Relaxed structures: Pnma Bi2S3(100) on P63/m Si3N4(10-10)

2 cells of Bi2S3(100) on 4 of Si3N4(10-10), with [010] along [1-213]; the film is strained by +2.0% and −2.3% in the plane and +0.4% along its normal. The learned potential PET-MAD placed the film on the substrate, for up to three pairs of terminations. DFT then relaxed up to 6 Å on each side of the interface, with the rest of the substrate held and the rest of the film rigid, and the same atoms of each slab alone.

The interface (32 Bi, 96 N, 48 S and 72 Si atoms), relaxed in r2SCAN+rVV10:
248
Lattice="2.9027 7.5971 0 -8.7082 7.5971 0 0 0 56" pbc="T T F"
N -3.626 3.792 6.945
N -0.723 3.792 6.945
N -6.529 11.389 6.945
N -3.626 11.389 6.945
N -6.533 6.566 7.063
N -3.63 6.566 7.063
N -0.727 6.566 7.063
N 2.176 6.566 7.063
Si -7.984 7.366 7.124
Si -5.082 7.366 7.124
Si -2.179 7.366 7.124
Si 0.724 7.366 7.124
N -7.983 8.987 7.246
N -5.08 8.987 7.246
N -2.178 8.987 7.246
N 0.725 8.987 7.246
Si -0.726 2.332 7.651
Si -6.531 9.929 7.651
Si -3.629 9.929 7.651
Si -0.726 9.929 7.651
Si -3.628 5.009 8.018
Si -0.725 5.009 8.018
Si -6.53 12.606 8.018
Si -3.628 12.606 8.018
N -5.079 5.274 8.973
N -2.177 5.274 8.973
N 0.726 5.274 8.973
N -5.079 12.871 8.973
N -0.725 2.349 9.407
N -6.531 9.946 9.407
N -3.628 9.946 9.407
N -0.725 9.946 9.407
Si -2.177 2.409 10.35
Si 0.726 2.409 10.35
Si -5.079 10.006 10.35
Si -2.177 10.006 10.35
Si -5.081 5.399 10.71
Si -2.179 5.399 10.71
Si 0.724 5.399 10.71
Si -5.081 12.996 10.71
N -6.533 6.233 11.152
N -3.63 6.233 11.152
N -0.728 6.233 11.152
N 2.175 6.233 11.152
N -2.177 3.803 11.374
N 0.725 3.803 11.374
N -7.983 8.612 11.369
N -5.08 8.612 11.369
N -2.177 8.612 11.369
N 0.725 8.612 11.369
N -5.08 11.4 11.374
N -2.177 11.4 11.374
Si -6.531 7.812 11.861
Si -3.628 7.812 11.861
Si -0.726 7.812 11.861
Si 2.177 7.812 11.861
Si -2.177 3.583 13.097
Si 0.726 3.583 13.097
Si -5.08 11.18 13.097
Si -2.177 11.18 13.097
N -0.726 2.776 13.596
N -6.531 7.597 13.575
N -3.628 7.597 13.575
N -0.726 7.597 13.575
N 2.177 7.597 13.575
N -6.531 10.373 13.596
N -3.628 10.373 13.596
N -0.726 10.373 13.596
N -5.08 5.169 13.797
N -2.177 5.169 13.797
N 0.726 5.169 13.797
N -5.08 12.766 13.797
Si -6.531 6.005 14.246
Si -3.628 6.005 14.246
Si -0.726 6.005 14.246
Si 2.177 6.005 14.246
Si -0.726 1.377 14.619
Si -6.531 8.974 14.619
Si -3.628 8.974 14.619
Si -0.726 8.974 14.619
N -7.983 9.003 15.568
N -5.08 9.003 15.568
N -2.177 9.003 15.568
N 0.726 9.003 15.568
N -6.531 6.191 15.97
N -3.628 6.191 15.97
N -0.726 6.191 15.97
N 2.177 6.191 15.97
Si -5.08 6.22 16.918
Si -2.177 6.22 16.918
Si 0.726 6.22 16.918
Si -5.08 13.817 16.918
Si -7.983 9.189 17.291
Si -5.08 9.189 17.291
Si -2.177 9.189 17.291
Si 0.726 9.189 17.291
N -0.726 2.428 17.74
N -6.531 10.025 17.74
N -3.628 10.025 17.74
N -0.726 10.025 17.74
N -5.08 4.821 17.941
N -2.177 4.821 17.941
N 0.726 4.821 17.941
N -5.08 12.418 17.941
N -7.983 7.597 17.962
N -5.08 7.597 17.962
N -2.177 7.597 17.962
N 0.726 7.597 17.962
Si -3.628 4.014 18.44
Si -0.726 4.014 18.44
Si -6.531 11.611 18.44
Si -3.628 11.611 18.44
Si -7.983 7.382 19.676
Si -5.08 7.382 19.676
Si -2.177 7.382 19.676
Si 0.726 7.382 19.676
N -3.628 3.818 20.154
N -0.729 3.809 20.164
N -6.527 6.58 20.183
N -3.626 6.582 20.203
N -0.729 6.586 20.205
N 2.174 6.582 20.185
N -6.533 11.406 20.166
N -3.626 11.418 20.154
N -7.982 8.976 20.344
N -5.09 8.98 20.322
N -2.18 8.983 20.334
N 0.735 8.979 20.333
Si -0.714 2.203 20.802
Si -6.532 9.802 20.83
Si -3.651 9.812 20.778
Si -0.719 9.807 20.758
Si -3.638 5.18 21.228
Si -0.714 5.176 21.224
Si -6.521 12.783 21.228
Si -3.64 12.788 21.229
N -5.085 5.201 22.197
N -2.175 5.18 22.192
N 0.729 5.246 22.183
N -5.079 12.864 22.18
N -0.708 2.329 22.535
N -6.534 9.918 22.54
N -3.677 9.965 22.481
N -0.699 9.953 22.479
Si -2.215 10.052 23.336
Si -2.157 2.5 23.436
Si 0.76 2.457 23.537
Si -5.098 10.025 23.539
Si -2.216 5.228 23.94
Si 0.741 5.136 23.954
Si -5.104 5.286 23.961
Si -5.043 12.782 23.967
N -2.176 8.484 24.138
Si -0.734 7.701 24.224
N 0.725 8.514 24.328
N -3.619 6.123 24.424
N -0.731 6.072 24.391
N 2.168 6.078 24.402
Si 2.213 7.709 24.376
N -7.964 8.498 24.417
N -6.534 6.126 24.452
N -5.076 8.496 24.466
N -2.155 11.258 24.502
N -2.269 3.686 24.625
N 0.652 3.668 24.62
N -5.053 11.281 24.569
Si -3.598 7.774 24.883
Si -6.514 7.738 25.032
Bi -0.943 10.641 26.198
S -2.974 8.268 26.882
S -4.644 5.226 27.165
S -6.78 7.849 27.203
Bi -2.073 5.835 27.803
S -4.93 11.274 27.862
S -1.389 3.279 28.763
Bi -4.915 8.902 28.79
S 0.133 7.1 28.884
Bi -3.101 12.294 29.414
Bi -0.241 0.722 29.6
Bi 1.302 4.537 29.568
S -1.901 10.026 29.807
S -3.199 6.282 30.044
S -6.866 9.635 30.654
S -5.465 13.543 30.752
Bi -2.625 3.529 31.079
Bi -0.998 7.308 31.287
S -0.036 4.896 31.822
S 1.437 8.808 31.815
S -5.718 5.159 32.645
S -4.267 8.957 32.645
Bi -6.619 7.68 33.252
Bi -5.168 11.479 33.252
S -2.463 6.092 33.7
S -1.012 9.891 33.7
S -7.528 10.175 34.532
S -6.077 13.974 34.532
Bi -4.356 4.639 34.934
Bi -2.905 8.437 34.934
Bi -1.548 1.426 35.237
Bi -0.096 5.224 35.237
S -5.635 7.283 35.638
S -4.183 11.081 35.638
S -1.994 3.77 36.471
S -0.543 7.569 36.471
Bi -6.542 9.78 36.92
Bi -5.091 13.579 36.92
S -0.19 0.909 37.524
S 1.262 4.707 37.524
S -4.543 4.705 38.361
S -3.091 8.504 38.361
Bi -2.189 5.983 38.968
Bi -0.738 9.782 38.968
S -6.351 7.576 39.417
S -4.9 11.374 39.417
S -1.282 3.489 40.249
S 0.17 7.288 40.249
Bi -5.905 5.225 40.648
Bi -4.454 9.024 40.648
Bi -0.004 0.847 40.954
Bi 1.448 4.646 40.954
S -3.174 6.382 41.354
S -1.722 10.181 41.354
S -6.816 9.895 42.186
S -5.365 13.694 42.186
Bi -2.265 3.885 42.634
Bi -0.814 7.683 42.634
S -1.364 1.36 43.243
S 0.087 5.159 43.243
S -5.758 5.171 44.073
S -4.307 8.97 44.073
Bi -6.675 7.699 44.706
Bi -5.224 11.498 44.706
S -2.462 6.098 45.129
S -1.01 9.896 45.129
S -7.574 10.207 45.957
S -6.123 14.006 45.957
Bi -4.396 4.666 46.323
Bi -2.945 8.464 46.323
Bi -0.276 5.299 46.88
Bi 1.175 9.097 46.88
S -5.618 7.288 47.066
S -4.166 11.087 47.066
S -2.112 3.828 48.087
S -0.661 7.627 48.087
Bi -6.64 9.847 48.297
Bi -5.189 13.645 48.297
S -0.143 0.916 49.067
S 1.309 4.714 49.067

The strained slab of Pnma Bi2S3(100) alone (32 Bi and 48 S atoms), relaxed in r2SCAN+rVV10:
80
Lattice="2.9027 7.5971 0 -8.7082 7.5971 0 0 0 35.84" pbc="T T F"
S -4.53 4.691 6.795
S -3.079 8.49 6.795
Bi -2.321 6.028 7.568
Bi -0.87 9.826 7.568
S -6.508 7.606 7.774
S -5.057 11.404 7.774
S -1.3 3.463 8.796
S 0.151 7.262 8.796
Bi -4.669 9.076 8.981
Bi -3.217 12.875 8.981
Bi -0.078 0.842 9.541
Bi 1.373 4.641 9.541
S -3.256 6.382 9.908
S -1.804 10.18 9.908
S -6.851 9.869 10.733
S -5.4 13.667 10.733
Bi -2.354 3.872 11.158
Bi -0.903 7.671 11.158
S -1.436 1.344 11.791
S 0.015 5.143 11.791
S -5.751 5.142 12.624
S -4.3 8.941 12.624
Bi -6.652 7.664 13.23
Bi -5.2 11.462 13.23
S -2.496 6.076 13.678
S -1.045 9.874 13.678
S -7.561 10.159 14.511
S -6.11 13.957 14.511
Bi -4.389 4.622 14.913
Bi -2.938 8.421 14.913
Bi -1.58 1.409 15.215
Bi -0.129 5.208 15.215
S -5.667 7.266 15.616
S -4.216 11.065 15.616
S -2.027 3.754 16.449
S -0.576 7.552 16.449
Bi -6.575 9.764 16.898
Bi -5.123 13.562 16.898
S -0.223 0.892 17.502
S 1.229 4.691 17.502
S -4.576 4.689 18.34
S -3.124 8.487 18.34
Bi -2.222 5.967 18.946
Bi -0.771 9.765 18.946
S -6.384 7.559 19.395
S -4.933 11.358 19.395
S -1.315 3.473 20.228
S 0.137 7.271 20.228
Bi -5.938 5.208 20.626
Bi -4.486 9.007 20.626
Bi -0.036 0.83 20.932
Bi 1.415 4.629 20.932
S -3.207 6.366 21.332
S -1.755 10.164 21.332
S -6.849 9.878 22.164
S -5.398 13.677 22.164
Bi -2.298 3.868 22.613
Bi -0.846 7.667 22.613
S -1.397 1.344 23.221
S 0.055 5.142 23.221
S -5.791 5.154 24.051
S -4.34 8.953 24.051
Bi -6.708 7.683 24.684
Bi -5.256 11.481 24.684
S -2.495 6.081 25.107
S -1.043 9.88 25.107
S -7.607 10.191 25.936
S -6.156 13.989 25.936
Bi -4.429 4.649 26.301
Bi -2.977 8.448 26.301
Bi -0.309 5.282 26.859
Bi 1.143 9.081 26.859
S -5.651 7.271 27.044
S -4.199 11.07 27.044
S -2.145 3.811 28.065
S -0.694 7.61 28.065
Bi -6.673 9.83 28.275
Bi -5.222 13.629 28.275
S -0.176 0.899 29.045
S 1.276 4.698 29.045
